Computed properties of Li2IrBr5Cl (P1)

Li2IrBr5Cl was built from Li2IrCl6 (R-3; itself a constructed crystal) by replacing 83.3% of the Cl by Br in an ordered pattern.

VASP relaxed the cell in r2SCAN+D3(BJ), with PBE PAW potentials (Li_sv, Cl, Br, Ir), a 520 eV cutoff, Gaussian smearing of 0.1 eV. A copy was also relaxed with optPBE-vdW (VASP).

Computing times, on virtual CPUs of a shared Intel Xeon server
Method | k-points | One run
r2SCAN+D3(BJ) (VASP) | 7×7×7 | 3.3 min on 12 CPUs
optPBE-vdW (VASP) | 7×7×7 | 2.7 min on 8 CPUs
One run is the wall time to compute the 9-atom cell from scratch, at fixed geometry with those k-points, plus any analysis of its bands, orbitals and charges, which differs between methods.

The formation energy's elemental references include the Br2 molecule. optPBE-vdW is a nonlocal van der Waals functional whose exchange was fitted to molecular dimers. The density of states is a broadened average over interpolated bands, and can be 20% or more from the value at the Fermi level itself.

The crystal is triclinic (P1). Its primitive cell in fractional coordinates:
a, b, c = 6.937, 6.93, 6.984 Å; α, β, γ = 55.36°, 54.95°, 55.2°
Li 0.6832 0.6478 0.6623
Li 0.3084 0.3317 0.3427
Br 0.2329 0.6083 0.9136
Br 0.7642 0.3982 0.0831
Br 0.6057 0.9183 0.2314
Br 0.3986 0.0855 0.7604
Br 0.0858 0.773 0.3871
Cl 0.9203 0.2327 0.6224
Ir 0.001 0.0045 0.9971

Property | r2SCAN+D3(BJ) | optPBE-vdW
Formation energy (eV/atom) | −1.168 | n/a
Volume per atom (Å³) | 23.42 | 24.84
Density of states within 0.4 eV of E_F (states/eV per atom) | 0.65 | 0.70

It has no band gap in r2SCAN+D3(BJ), and the states at the Fermi level are mainly Ir d and Br p.